Relaxed structures: Pnma BaCu2Se2(101) on I4/mmm La2O2Te(101)

1 cell of BaCu2Se2(101) on 2 of La2O2Te(101), with [010] along [010]; the film is strained by −1.5% and −4.5% in the plane and +3.2% along its normal. The learned potential PET-MAD placed the film on the substrate, for up to three pairs of terminations. DFT then relaxed up to 6 Å on each side of the interface, with the rest of the substrate held and the rest of the film rigid, and the same atoms of each slab alone.

The interface (16 Ba, 32 Cu, 20 La, 20 O, 32 Se and 10 Te atoms), relaxed in r2SCAN+rVV10:
130
Lattice="4.113 0 0 0 13.7021 0 0 0 64" pbc="T T F"
La 0 0.404 7.614
La 2.056 7.255 7.614
O 2.056 1.404 7.751
O 0 8.255 7.751
Te 0.001 4.809 8.674
Te 2.057 11.66 8.674
O 0 1.133 9.714
O 2.057 7.984 9.714
La 2.057 2.303 9.966
La 0 9.154 9.966
La 2.056 6.239 11.349
La 0 13.09 11.349
O 2.056 0.578 11.65
O 0 7.429 11.65
Te 0 3.704 12.623
Te 2.057 10.555 12.623
O 2.057 6.821 13.604
O 0 13.672 13.604
La 2.057 1.11 13.963
La 0 7.961 13.963
La 2.057 5.063 15.207
La 0 11.914 15.207
O 0 6.203 15.565
O 2.057 13.055 15.565
Te 0 2.469 16.546
Te 2.057 9.32 16.546
O 2.057 5.586 17.527
O 0 12.437 17.527
La 0 6.726 17.886
La 2.057 13.578 17.886
La 2.057 3.829 19.13
La 0 10.68 19.13
O 0 4.969 19.489
O 2.057 11.82 19.489
Te 0 1.235 20.47
Te 2.057 8.086 20.47
O 2.065 4.339 21.465
O 4.103 11.216 21.452
La 0.009 5.539 21.777
La 2.047 12.365 21.788
La 4.09 9.429 23.075
La 2.075 2.705 23.161
O 2.034 10.611 23.404
O 0.018 3.832 23.489
Te 2.058 6.899 24.244
Te 0.002 0.037 24.404
O 4.074 10.081 25.335
O 2.077 3.35 25.535
La 0.031 4.677 25.659
La 2.014 11.004 25.659
Ba 1.966 1.23 26.967
Se 2.07 5.985 27.837
Se 3.647 12.437 28.064
Cu 2.937 4.068 28.927
Cu 1.544 12.164 29.192
Se 0.701 2.78 29.504
Cu 0.937 5.222 29.776
Ba 3.277 7.991 29.873
Cu 3.489 11.615 30.536
Cu 0.851 0.647 30.688
Se 1.276 10.187 30.793
Se 2.905 0.006 31.648
Se 1.015 6.239 31.927
Ba 3.033 3.597 32.326
Cu 1.066 8.563 32.759
Cu 3.116 6.954 33.241
Ba 1.016 11.786 33.58
Cu 3.068 0.823 33.88
Se 3.072 9.247 34.075
Se 1.014 2.106 34.356
Se 3.073 5.46 35.173
Cu 1.018 4.268 35.393
Se 3.073 12.885 35.748
Ba 1.016 7.615 36.208
Cu 3.073 10.424 36.23
Ba 3.076 2.006 37.087
Cu 1.018 12.9 37.06
Se 1.017 10.44 37.54
Cu 3.076 5.356 37.904
Se 1.018 4.165 38.117
Se 3.074 7.523 38.933
Se 1.017 0.376 39.211
Cu 1.017 8.795 39.413
Ba 3.073 11.541 39.719
Cu 1.016 2.653 40.08
Cu 3.072 0.953 40.564
Ba 1.016 5.771 40.932
Cu 3.068 8.511 41.232
Se 3.072 3.232 41.427
Se 1.014 9.793 41.708
Se 3.073 13.147 42.525
Cu 1.018 11.955 42.745
Se 3.073 6.87 43.1
Ba 1.016 1.6 43.559
Cu 3.073 4.409 43.582
Cu 1.018 6.886 44.412
Ba 3.076 9.694 44.439
Se 1.017 4.425 44.892
Cu 3.076 13.043 45.256
Se 1.018 11.852 45.469
Se 3.074 1.508 46.285
Se 1.017 8.063 46.563
Cu 1.017 2.78 46.765
Ba 3.073 5.526 47.071
Cu 1.016 10.34 47.432
Cu 3.072 8.64 47.916
Ba 1.016 13.458 48.284
Cu 3.068 2.495 48.584
Se 3.072 10.919 48.779
Se 1.014 3.778 49.06
Se 3.073 7.132 49.877
Cu 1.018 5.94 50.097
Se 3.073 0.855 50.452
Ba 1.016 9.287 50.911
Cu 3.073 12.096 50.934
Ba 3.074 3.702 51.715
Cu 1.018 0.879 51.804
Se 1.017 12.118 52.259
Cu 3.075 7.002 52.519
Se 1.017 5.833 52.738
Se 3.074 9.112 53.599
Se 1.017 2.003 54.008
Cu 1.015 10.493 54.06
Ba 3.071 13.222 54.47
Cu 1.015 4.438 54.787
Cu 3.073 2.993 54.868
Ba 1.016 7.453 55.567
Cu 3.071 10.329 55.718
Se 3.071 5.012 56.088
Se 1.016 11.217 56.432

The strained slab of Pnma BaCu2Se2(101) alone (16 Ba, 32 Cu and 32 Se atoms), relaxed in r2SCAN+rVV10:
80
Lattice="4.113 0 0 0 13.7021 0 0 0 43.2" pbc="T T F"
Se 3.062 5.617 7.181
Se 3.063 11.557 7.382
Cu 1.006 5.115 8.09
Cu 1.006 10.773 8.252
Ba 1.007 0.098 8.512
Cu 3.062 3.841 8.769
Ba 3.063 7.864 9.43
Se 1.006 2.94 9.724
Cu 3.063 11.376 9.925
Se 1.007 10.11 10.534
Se 3.064 13.591 11.152
Se 1.006 6.384 11.498
Cu 1.007 1.222 11.633
Ba 3.062 3.905 12.036
Cu 1.006 8.565 12.484
Cu 3.063 7.036 12.848
Ba 1.007 11.852 13.197
Cu 3.059 0.889 13.497
Se 3.063 9.312 13.692
Se 1.004 2.171 13.973
Se 3.063 5.526 14.791
Cu 1.008 4.334 15.01
Se 3.064 12.951 15.366
Ba 1.007 7.68 15.825
Cu 3.063 10.49 15.848
Ba 3.066 2.072 16.704
Cu 1.009 12.966 16.677
Se 1.008 10.505 17.157
Cu 3.066 5.422 17.521
Se 1.008 4.23 17.734
Se 3.065 7.589 18.551
Se 1.007 0.442 18.828
Cu 1.008 8.861 19.03
Ba 3.063 11.607 19.337
Cu 1.006 2.719 19.697
Cu 3.063 1.019 20.181
Ba 1.007 5.837 20.549
Cu 3.059 8.576 20.849
Se 3.063 3.297 21.044
Se 1.004 9.858 21.325
Se 3.063 13.213 22.143
Cu 1.008 12.021 22.362
Se 3.064 6.936 22.718
Ba 1.007 1.665 23.177
Cu 3.063 4.475 23.2
Cu 1.009 6.951 24.029
Ba 3.066 9.759 24.056
Se 1.008 4.49 24.509
Cu 3.066 13.109 24.873
Se 1.008 11.917 25.086
Se 3.065 1.574 25.903
Se 1.007 8.129 26.18
Cu 1.008 2.846 26.383
Ba 3.063 5.592 26.688
Cu 1.006 10.406 27.049
Cu 3.063 8.706 27.533
Ba 1.007 13.524 27.901
Cu 3.059 2.561 28.201
Se 3.063 10.984 28.396
Se 1.004 3.843 28.677
Se 3.063 7.198 29.495
Cu 1.008 6.006 29.714
Se 3.064 0.921 30.07
Ba 1.007 9.353 30.529
Cu 3.063 12.162 30.552
Ba 3.065 3.767 31.333
Cu 1.009 0.945 31.422
Se 1.008 12.183 31.876
Cu 3.066 7.067 32.136
Se 1.008 5.899 32.355
Se 3.064 9.178 33.216
Se 1.008 2.069 33.626
Cu 1.006 10.559 33.677
Ba 3.061 13.288 34.087
Cu 1.006 4.504 34.405
Cu 3.064 3.059 34.485
Ba 1.007 7.519 35.184
Cu 3.061 10.395 35.336
Se 3.061 5.078 35.705
Se 1.007 11.283 36.049

The interface (16 Ba, 32 Cu, 20 La, 20 O, 32 Se and 10 Te atoms), relaxed in r2SCAN+rVV10:
130
Lattice="4.113 0 0 0 13.7021 0 0 0 64" pbc="T T F"
La 0 0.404 7.513
La 2.056 7.255 7.513
O 2.056 1.404 7.649
O 0 8.255 7.649
Te 0.001 4.809 8.572
Te 2.057 11.66 8.572
O 0 1.133 9.613
O 2.057 7.984 9.613
La 2.057 2.303 9.864
La 0 9.154 9.864
La 2.056 6.239 11.248
La 0 13.09 11.248
O 2.056 0.578 11.549
O 0 7.429 11.549
Te 0 3.704 12.521
Te 2.057 10.555 12.521
O 2.057 6.821 13.502
O 0 13.672 13.502
La 2.057 1.11 13.861
La 0 7.961 13.861
La 2.057 5.063 15.105
La 0 11.914 15.105
O 0 6.203 15.464
O 2.057 13.055 15.464
Te 0 2.469 16.445
Te 2.057 9.32 16.445
O 2.057 5.586 17.426
O 0 12.437 17.426
La 0 6.726 17.784
La 2.057 13.578 17.784
La 2.057 3.829 19.028
La 0 10.68 19.028
O 0 4.969 19.387
O 2.057 11.82 19.387
Te 0 1.235 20.368
Te 2.057 8.086 20.368
O 0 11.187 21.343
O 2.056 4.369 21.365
La 0 5.508 21.7
La 2.057 12.383 21.657
La 2.056 2.598 23.024
La 0 9.471 23.016
O 0 3.783 23.331
O 2.056 10.628 23.302
Te 0 0.048 24.183
Te 2.056 6.949 24.419
O 2.056 3.289 25.258
O 0 10.138 25.335
La 2.056 11.457 25.41
La 0 4.24 25.587
Ba 4.112 8.273 27.182
Se 2.055 5.581 27.891
Se 4.111 12.193 27.881
Cu 2.054 11.038 28.549
Cu 2.054 3.695 29.317
Cu 4.111 5.247 29.391
Ba 2.055 0.181 29.813
Se 2.055 9.229 29.995
Cu 4.111 10.688 29.967
Cu 2.054 6.696 30.126
Se 4.111 2.665 30.178
Se 4.111 6.532 31.436
Se 4.111 12.406 31.788
Cu 4.111 1.297 32.329
Ba 2.054 4.256 32.453
Cu 2.055 12.447 33.143
Ba 4.112 9.639 33.17
Se 2.054 1.206 33.623
Cu 4.112 6.289 33.987
Se 2.054 7.481 34.2
Se 4.111 4.122 35.017
Se 2.053 11.269 35.294
Cu 2.054 2.85 35.496
Ba 4.109 0.105 35.802
Cu 2.052 8.992 36.163
Cu 4.109 10.692 36.647
Ba 2.053 5.874 37.015
Cu 4.105 3.135 37.315
Se 4.109 8.414 37.51
Se 2.05 1.853 37.791
Se 4.109 12.2 38.609
Cu 2.054 13.392 38.828
Se 4.11 4.775 39.184
Ba 2.053 10.046 39.643
Cu 4.109 7.236 39.666
Ba 4.112 1.952 40.522
Cu 2.055 4.76 40.495
Se 2.054 7.221 40.975
Cu 4.112 12.304 41.339
Se 2.054 13.496 41.552
Se 4.111 10.137 42.368
Se 2.053 3.582 42.646
Cu 2.054 8.865 42.849
Ba 4.109 6.12 43.154
Cu 2.052 1.305 43.515
Cu 4.109 3.005 43.999
Ba 2.053 11.889 44.367
Cu 4.105 9.15 44.667
Se 4.109 0.727 44.862
Se 2.05 7.868 45.143
Se 4.109 4.513 45.961
Cu 2.054 5.705 46.18
Se 4.11 10.79 46.536
Ba 2.053 2.359 46.995
Cu 4.109 13.251 47.018
Cu 2.055 10.775 47.847
Ba 4.112 7.967 47.874
Se 2.054 13.236 48.327
Cu 4.112 4.617 48.691
Se 2.054 5.809 48.904
Se 4.111 2.45 49.721
Se 2.053 9.597 49.998
Cu 2.054 1.178 50.2
Ba 4.109 12.134 50.506
Cu 2.052 7.32 50.867
Cu 4.107 8.905 51.208
Ba 2.049 4.21 51.656
Cu 4.106 1.543 52.073
Se 4.11 6.706 52.196
Se 2.053 0.195 52.541
Se 4.112 10.413 53.206
Cu 2.056 11.693 53.748
Se 4.097 3.242 54.005
Ba 2.055 8.166 54.254
Cu 2.034 4.18 54.947
Ba 0.004 0.346 55.147
Cu 0 10.977 55.529
Cu 4.089 5.353 55.677
Se 2.058 11.851 56.324
Se 2.032 5.962 56.558

The strained slab of Pnma BaCu2Se2(101) alone (16 Ba, 32 Cu and 32 Se atoms), relaxed in r2SCAN+rVV10:
80
Lattice="4.113 0 0 0 13.7021 0 0 0 43.2" pbc="T T F"
Se 4.108 11.71 7.114
Se 2.052 5.615 7.421
Ba 4.108 8.145 7.59
Cu 2.051 10.854 7.964
Cu 2.051 3.624 8.752
Cu 4.108 5.094 8.883
Ba 2.052 0.012 9.114
Cu 4.108 10.832 9.466
Se 4.108 2.556 9.578
Cu 2.052 6.653 9.693
Se 2.053 9.3 9.805
Se 4.109 6.435 10.933
Se 4.109 12.453 11.262
Cu 4.109 1.262 11.753
Ba 2.053 4.168 11.923
Cu 2.053 12.443 12.628
Ba 4.11 9.635 12.655
Se 2.052 1.202 13.108
Cu 4.11 6.285 13.472
Se 2.052 7.477 13.685
Se 4.109 4.118 14.501
Se 2.051 11.265 14.779
Cu 2.052 2.846 14.981
Ba 4.107 0.101 15.287
Cu 2.05 8.989 15.648
Cu 4.107 10.688 16.132
Ba 2.051 5.87 16.5
Cu 4.103 3.131 16.8
Se 4.107 8.41 16.995
Se 2.048 1.849 17.276
Se 4.108 12.196 18.093
Cu 2.052 13.388 18.313
Se 4.108 4.771 18.668
Ba 2.051 10.042 19.127
Cu 4.107 7.232 19.15
Ba 4.11 1.948 20.007
Cu 2.053 4.756 19.98
Se 2.052 7.217 20.46
Cu 4.11 12.3 20.824
Se 2.052 13.492 21.037
Se 4.109 10.133 21.853
Se 2.051 3.578 22.131
Cu 2.052 8.861 22.333
Ba 4.107 6.116 22.639
Cu 2.05 1.301 23
Cu 4.107 3.001 23.484
Ba 2.051 11.885 23.852
Cu 4.103 9.146 24.152
Se 4.107 0.723 24.347
Se 2.048 7.864 24.628
Se 4.108 4.509 25.445
Cu 2.052 5.701 25.665
Se 4.108 10.786 26.02
Ba 2.051 2.355 26.479
Cu 4.107 13.247 26.502
Cu 2.053 10.771 27.332
Ba 4.11 7.963 27.359
Se 2.052 13.232 27.812
Cu 4.11 4.613 28.176
Se 2.052 5.805 28.389
Se 4.109 2.446 29.205
Se 2.051 9.593 29.483
Cu 2.052 1.174 29.685
Ba 4.107 12.131 29.991
Cu 2.05 7.316 30.352
Cu 4.105 8.901 30.693
Ba 2.047 4.206 31.141
Cu 4.105 1.539 31.558
Se 4.108 6.702 31.68
Se 2.051 0.191 32.026
Se 4.11 10.409 32.69
Cu 2.054 11.689 33.232
Se 4.095 3.238 33.49
Ba 2.054 8.162 33.739
Cu 2.032 4.176 34.431
Ba 0.002 0.342 34.631
Cu 4.111 10.973 35.014
Cu 4.087 5.349 35.161
Se 2.056 11.847 35.808
Se 2.03 5.958 36.043

The interface (16 Ba, 32 Cu, 20 La, 20 O, 32 Se and 10 Te atoms), relaxed in r2SCAN+rVV10:
130
Lattice="4.113 0 0 0 13.7021 0 0 0 64" pbc="T T F"
La 0 0.404 7.179
La 2.056 7.255 7.179
O 2.056 1.404 7.316
O 0 8.255 7.316
Te 0.001 4.809 8.239
Te 2.057 11.66 8.239
O 0 1.133 9.279
O 2.057 7.984 9.279
La 2.057 2.303 9.53
La 0 9.154 9.53
La 2.056 6.239 10.914
La 0 13.09 10.914
O 2.056 0.578 11.215
O 0 7.429 11.215
Te 0 3.704 12.188
Te 2.057 10.555 12.188
O 2.057 6.821 13.168
O 0 13.672 13.168
La 2.057 1.11 13.527
La 0 7.961 13.527
La 2.057 5.063 14.771
La 0 11.914 14.771
O 0 6.203 15.13
O 2.057 13.055 15.13
Te 0 2.469 16.111
Te 2.057 9.32 16.111
O 2.057 5.586 17.092
O 0 12.437 17.092
La 0 6.726 17.451
La 2.057 13.578 17.451
La 2.057 3.829 18.695
La 0 10.68 18.695
O 0 4.969 19.053
O 2.057 11.82 19.053
Te 0 1.235 20.034
Te 2.057 8.086 20.034
O 4.11 11.192 20.989
O 2.056 4.383 21.052
La 2.054 12.397 21.305
La 0 5.514 21.367
La 2.056 2.628 22.736
La 4.107 9.479 22.674
O 2.051 10.631 22.921
O 0 3.823 23.045
Te 4.108 0.098 23.782
Te 2.048 6.957 24.258
O 4.106 10.162 24.916
O 2.057 3.378 24.98
La 2.042 11.526 25.012
La 0.002 4.295 25.292
Ba 4.083 8.462 26.899
Se 4.079 12.122 27.378
Cu 2.022 11.194 28.045
Se 1.998 6.027 28.39
Cu 4.054 4.905 28.687
Se 4.055 2.55 29.342
Se 2.003 9.762 29.868
Cu 1.998 1.67 30.128
Cu 1.994 7.44 30.413
Ba 4.059 12.382 30.447
Cu 4.057 9.118 31.034
Ba 1.999 4.452 31.465
Cu 4.056 1.749 31.737
Se 4.055 6.88 31.945
Se 2.001 0.372 32.256
Se 4.056 10.686 33.06
Cu 2 11.878 33.279
Se 4.056 3.261 33.635
Cu 4.056 5.722 34.117
Ba 1.999 8.532 34.094
Cu 2.001 3.246 34.946
Ba 4.058 0.438 34.974
Se 2 5.707 35.427
Cu 4.058 10.79 35.79
Se 2 11.982 36.004
Se 4.057 8.623 36.82
Se 1.999 2.068 37.097
Cu 2 7.351 37.3
Ba 4.055 4.605 37.605
Cu 1.998 13.493 37.966
Cu 4.055 1.491 38.45
Ba 1.999 10.375 38.818
Cu 4.051 7.636 39.118
Se 4.055 12.915 39.313
Se 1.996 6.354 39.594
Se 4.056 2.999 40.412
Cu 2 4.191 40.631
Se 4.056 9.276 40.987
Ba 1.999 0.845 41.446
Cu 4.056 11.737 41.469
Ba 4.058 6.453 42.326
Cu 2.001 9.261 42.298
Se 2 11.722 42.779
Cu 4.058 3.103 43.142
Se 2 4.295 43.355
Se 4.057 0.936 44.172
Se 1.999 8.083 44.449
Cu 2 13.366 44.652
Ba 4.055 10.621 44.958
Cu 1.998 5.806 45.318
Cu 4.055 7.506 45.802
Ba 1.999 2.688 46.17
Cu 4.051 13.651 46.47
Se 4.055 5.228 46.665
Se 1.996 12.369 46.946
Se 4.056 9.014 47.764
Cu 2 10.206 47.983
Se 4.056 1.589 48.339
Cu 4.056 4.05 48.821
Ba 1.999 6.86 48.798
Cu 2.001 1.574 49.65
Ba 4.058 12.468 49.678
Se 2 4.035 50.13
Cu 4.058 9.118 50.494
Se 2 10.31 50.707
Se 4.057 7.001 51.588
Se 1.999 0.423 51.803
Cu 1.999 5.628 51.971
Ba 4.055 2.897 52.257
Cu 1.994 11.828 52.592
Cu 4.052 13.549 53.173
Cu 4.05 5.686 53.642
Ba 1.997 8.607 53.657
Se 4.053 11.184 53.836
Se 1.995 4.796 54.389
Cu 1.998 2.48 55.007
Se 4.053 1.303 55.209
Ba 1.996 12.631 55.911
Cu 4.059 9.998 56.014
Se 2.003 9.497 56.903

The strained slab of Pnma BaCu2Se2(101) alone (16 Ba, 32 Cu and 32 Se atoms), relaxed in r2SCAN+rVV10:
80
Lattice="4.113 0 0 0 13.7021 0 0 0 43.2" pbc="T T F"
Se 4.05 11.526 6.593
Cu 1.993 11.028 7.433
Ba 4.047 8.38 7.569
Se 1.99 5.998 8.3
Cu 4.047 4.822 8.478
Se 4.045 2.487 9.075
Se 1.991 9.826 9.644
Ba 4.048 12.4 9.819
Cu 1.988 1.649 9.861
Cu 1.989 7.491 10.314
Cu 4.047 9.165 10.879
Ba 1.991 4.418 11.206
Cu 4.048 1.69 11.484
Se 4.046 6.876 11.691
Se 1.992 0.3 11.893
Se 4.047 10.697 12.775
Cu 1.992 11.889 12.994
Se 4.048 3.272 13.35
Cu 4.047 5.733 13.832
Ba 1.991 8.543 13.809
Ba 4.05 0.449 14.689
Cu 1.993 3.257 14.661
Se 1.992 5.718 15.141
Cu 4.05 10.801 15.505
Se 1.992 11.993 15.718
Se 4.049 8.634 16.535
Se 1.991 2.079 16.812
Cu 1.992 7.362 17.015
Ba 4.047 4.616 17.32
Cu 1.99 13.504 17.681
Cu 4.047 1.502 18.165
Ba 1.991 10.386 18.533
Cu 4.043 7.647 18.833
Se 4.047 12.926 19.028
Se 1.988 6.365 19.309
Se 4.047 3.01 20.127
Cu 1.992 4.202 20.346
Se 4.048 9.287 20.702
Ba 1.991 0.856 21.161
Cu 4.047 11.748 21.184
Ba 4.05 6.464 22.04
Cu 1.993 9.272 22.013
Se 1.992 11.733 22.493
Cu 4.05 3.114 22.857
Se 1.992 4.306 23.07
Se 4.049 0.947 23.887
Se 1.991 8.094 24.164
Cu 1.992 13.377 24.366
Ba 4.047 10.632 24.672
Cu 1.99 5.817 25.033
Cu 4.047 7.517 25.517
Ba 1.991 2.699 25.885
Cu 4.043 13.662 26.185
Se 4.047 5.239 26.38
Se 1.988 12.38 26.661
Se 4.047 9.025 27.479
Cu 1.992 10.217 27.698
Se 4.048 1.6 28.054
Cu 4.047 4.061 28.536
Ba 1.991 6.871 28.513
Cu 1.993 1.585 29.365
Ba 4.05 12.479 29.392
Se 1.992 4.045 29.845
Cu 4.05 9.129 30.209
Se 1.992 10.321 30.422
Se 4.049 7.012 31.303
Se 1.991 0.434 31.518
Cu 1.991 5.639 31.686
Ba 4.046 2.908 31.972
Cu 1.986 11.839 32.306
Cu 4.044 13.56 32.888
Cu 4.042 5.697 33.357
Ba 1.988 8.618 33.372
Se 4.045 11.196 33.551
Se 1.986 4.807 34.104
Cu 1.99 2.491 34.722
Se 4.045 1.314 34.924
Ba 1.988 12.642 35.626
Cu 4.051 10.009 35.729
Se 1.995 9.508 36.618
